Relaxed crystal structures

SrIn2ZrN4 (R-3m), relaxed in r2SCAN:
{"group": "R-3m", "cell": {"a": 3.404, "c": 36.446}, "sites": [["Sr", "3a", 0, 0, 0], ["In", "6c", 0, 0, 0.0805], ["Zr", "3b", 0, 0, 0.5], ["N", "6c", 0, 0, 0.1372], ["N", "6c", 0, 0, 0.2833]]}

SrIn2ZrN4 (P-3m1), relaxed in r2SCAN:
{"group": "P-3m1", "cell": {"a": 3.441, "c": 11.728}, "sites": [["Sr", "1a", 0, 0, 0], ["Zr", "1b", 0, 0, 0.5], ["In", "2d", "2/3", "1/3", 0.2331], ["N", "2d", "1/3", "2/3", 0.1448], ["N", "2d", "2/3", "1/3", 0.4095]]}

SrIn2ZrN4 (I-42m), relaxed in r2SCAN:
{"group": "I-42m", "cell": {"a": 5.38, "c": 9.283}, "sites": [["Zr", "2a", 0, 0, 0], ["Sr", "2b", 0, 0, 0.5], ["In", "4d", 0, 0.5, 0.25], ["N", "8i", 0.2179, 0.2179, 0.1336]]}

BaIn2ZrN4 (I-42m), relaxed in r2SCAN:
{"group": "I-42m", "cell": {"a": 5.647, "c": 8.581}, "sites": [["Zr", "2a", 0, 0, 0], ["Ba", "2b", 0, 0, 0.5], ["In", "4d", 0, 0.5, 0.25], ["N", "8i", 0.2067, 0.2067, 0.1456]]}

SrIn2ZrN4 (R3m), relaxed in r2SCAN:
{"group": "R3m", "cell": {"a": 3.449, "c": 35.118}, "sites": [["Sr", "3a", 0, 0, 0.2857], ["Zr", "3a", 0, 0, 0.7019], ["In", "3a", 0, 0, 0.4566], ["In", "3a", 0, 0, 0.8733], ["N", "3a", 0, 0, -0.001], ["N", "3a", 0, 0, 0.3961], ["N", "3a", 0, 0, 0.8128], ["N", "3a", 0, 0, 0.5668]]}

SrIn2ZrN4 (P3121), relaxed in r2SCAN:
{"group": "P3_121", "cell": {"a": 5.728, "c": 13.909}, "sites": [["Sr", "3a", 0.4049, 0, "1/3"], ["Zr", "3b", 0.2974, 0, "5/6"], ["In", "6c", 0.349, 0.9378, 0.0873], ["N", "6c", 0.0247, 0.541, 0.0528], ["N", "6c", 0.6612, 0.9147, 0.1713]]}

SrIn2ZrN4 (P3m1), relaxed in r2SCAN:
{"group": "P3m1", "cell": {"a": 3.447, "c": 117.196}, "sites": [["N", "1a", 0, 0, 0], ["Sr", "1c", "2/3", "1/3", 0.0153], ["N", "1b", "1/3", "2/3", 0.0296], ["Zr", "1a", 0, 0, 0.0401], ["N", "1c", "2/3", "1/3", 0.0496], ["Sr", "1b", "1/3", "2/3", 0.0652], ["N", "1a", 0, 0, 0.0798], ["Zr", "1c", "2/3", "1/3", 0.0901], ["N", "1b", "1/3", "2/3", 0.0997], ["Sr", "1a", 0, 0, 0.1152], ["N", "1c", "2/3", "1/3", 0.1298], ["Zr", "1b", "1/3", "2/3", 0.1401], ["N", "1a", 0, 0, 0.1498], ["Sr", "1c", "2/3", "1/3", 0.1653], ["N", "1b", "1/3", "2/3", 0.1799], ["Zr", "1a", 0, 0, 0.1901], ["N", "1c", "2/3", "1/3", 0.1998], ["Sr", "1b", "1/3", "2/3", 0.2153], ["N", "1a", 0, 0, 0.2299], ["Zr", "1c", "2/3", "1/3", 0.2402], ["N", "1b", "1/3", "2/3", 0.2499], ["Sr", "1a", 0, 0, 0.2653], ["N", "1c", "2/3", "1/3", 0.28], ["Zr", "1b", "1/3", "2/3", 0.2902], ["N", "1a", 0, 0, 0.2999], ["Sr", "1c", "2/3", "1/3", 0.3154], ["N", "1b", "1/3", "2/3", 0.33], ["Zr", "1a", 0, 0, 0.3403], ["N", "1c", "2/3", "1/3", 0.3499], ["Sr", "1b", "1/3", "2/3", 0.3654], ["N", "1a", 0, 0, 0.38], ["Zr", "1c", "2/3", "1/3", 0.3903], ["N", "1b", "1/3", "2/3", 0.3999], ["Sr", "1a", 0, 0, 0.4155], ["N", "1c", "2/3", "1/3", 0.43], ["Zr", "1b", "1/3", "2/3", 0.4404], ["N", "1a", 0, 0, 0.4499], ["Sr", "1c", "2/3", "1/3", 0.4656], ["N", "1b", "1/3", "2/3", 0.4799], ["Zr", "1a", 0, 0, 0.4908], ["N", "1c", "2/3", "1/3", 0.499], ["In", "1c", "2/3", "1/3", 0.5172], ["N", "1a", 0, 0, 0.5239], ["In", "1a", 0, 0, 0.5422], ["N", "1c", "2/3", "1/3", 0.5489], ["In", "1c", "2/3", "1/3", 0.5672], ["N", "1a", 0, 0, 0.5738], ["In", "1a", 0, 0, 0.5922], ["N", "1c", "2/3", "1/3", 0.5988], ["In", "1c", "2/3", "1/3", 0.6171], ["N", "1a", 0, 0, 0.6237], ["In", "1a", 0, 0, 0.6421], ["N", "1c", "2/3", "1/3", 0.6487], ["In", "1c", "2/3", "1/3", 0.667], ["N", "1a", 0, 0, 0.6737], ["In", "1a", 0, 0, 0.692], ["N", "1c", "2/3", "1/3", 0.6986], ["In", "1c", "2/3", "1/3", 0.717], ["N", "1a", 0, 0, 0.7236], ["In", "1a", 0, 0, 0.7419], ["N", "1c", "2/3", "1/3", 0.7486], ["In", "1c", "2/3", "1/3", 0.7669], ["N", "1a", 0, 0, 0.7735], ["In", "1a", 0, 0, 0.7918], ["N", "1c", "2/3", "1/3", 0.7985], ["In", "1c", "2/3", "1/3", 0.8168], ["N", "1a", 0, 0, 0.8235], ["In", "1a", 0, 0, 0.8418], ["N", "1c", "2/3", "1/3", 0.8484], ["In", "1c", "2/3", "1/3", 0.8667], ["N", "1a", 0, 0, 0.8734], ["In", "1a", 0, 0, 0.8917], ["N", "1c", "2/3", "1/3", 0.8984], ["In", "1c", "2/3", "1/3", 0.9167], ["N", "1a", 0, 0, 0.9234], ["In", "1a", 0, 0, 0.9417], ["N", "1c", "2/3", "1/3", 0.9485], ["In", "1c", "2/3", "1/3", 0.9667], ["N", "1b", "1/3", "2/3", 0.9736], ["In", "1b", "1/3", "2/3", 0.9917]]}

SrIn2SnN4 (R3m), relaxed in r2SCAN:
{"group": "R3m", "cell": {"a": 3.453, "c": 34.928}, "sites": [["Sr", "3a", 0, 0, 0.2857], ["Sn", "3a", 0, 0, 0.7], ["In", "3a", 0, 0, 0.4559], ["In", "3a", 0, 0, 0.873], ["N", "3a", 0, 0, -0.0023], ["N", "3a", 0, 0, 0.395], ["N", "3a", 0, 0, 0.8124], ["N", "3a", 0, 0, 0.5669]]}

SrIn2SnN4 (P3121), relaxed in r2SCAN:
{"group": "P3_121", "cell": {"a": 5.716, "c": 13.834}, "sites": [["Sr", "3a", 0.4087, 0, "1/3"], ["Sn", "3b", 0.2871, 0, "5/6"], ["In", "6c", 0.3419, 0.9316, 0.0875], ["N", "6c", 0.0228, 0.5326, 0.0532], ["N", "6c", 0.6619, 0.9074, 0.1664]]}

SrIn2ZrN4 (R3m), relaxed in r2SCAN:
{"group": "R3m", "cell": {"a": 3.446, "c": 105.614}, "sites": [["Sr", "3a", 0, 0, 0], ["Sr", "3a", 0, 0, 0.2221], ["Sr", "3a", 0, 0, 0.6111], ["In", "3a", 0, 0, 0.0541], ["In", "3a", 0, 0, 0.1096], ["In", "3a", 0, 0, 0.1652], ["In", "3a", 0, 0, 0.693], ["In", "3a", 0, 0, 0.7485], ["In", "3a", 0, 0, 0.804], ["Zr", "3a", 0, 0, 0.3059], ["Zr", "3a", 0, 0, 0.5279], ["Zr", "3a", 0, 0, 0.917], ["N", "3a", 0, 0, 0.0743], ["N", "3a", 0, 0, 0.1298], ["N", "3a", 0, 0, 0.1854], ["N", "3a", 0, 0, 0.2622], ["N", "3a", 0, 0, 0.3507], ["N", "3a", 0, 0, 0.5734], ["N", "3a", 0, 0, 0.6511], ["N", "3a", 0, 0, 0.7131], ["N", "3a", 0, 0, 0.7687], ["N", "3a", 0, 0, 0.8242], ["N", "3a", 0, 0, 0.8733], ["N", "3a", 0, 0, 0.9623]]}
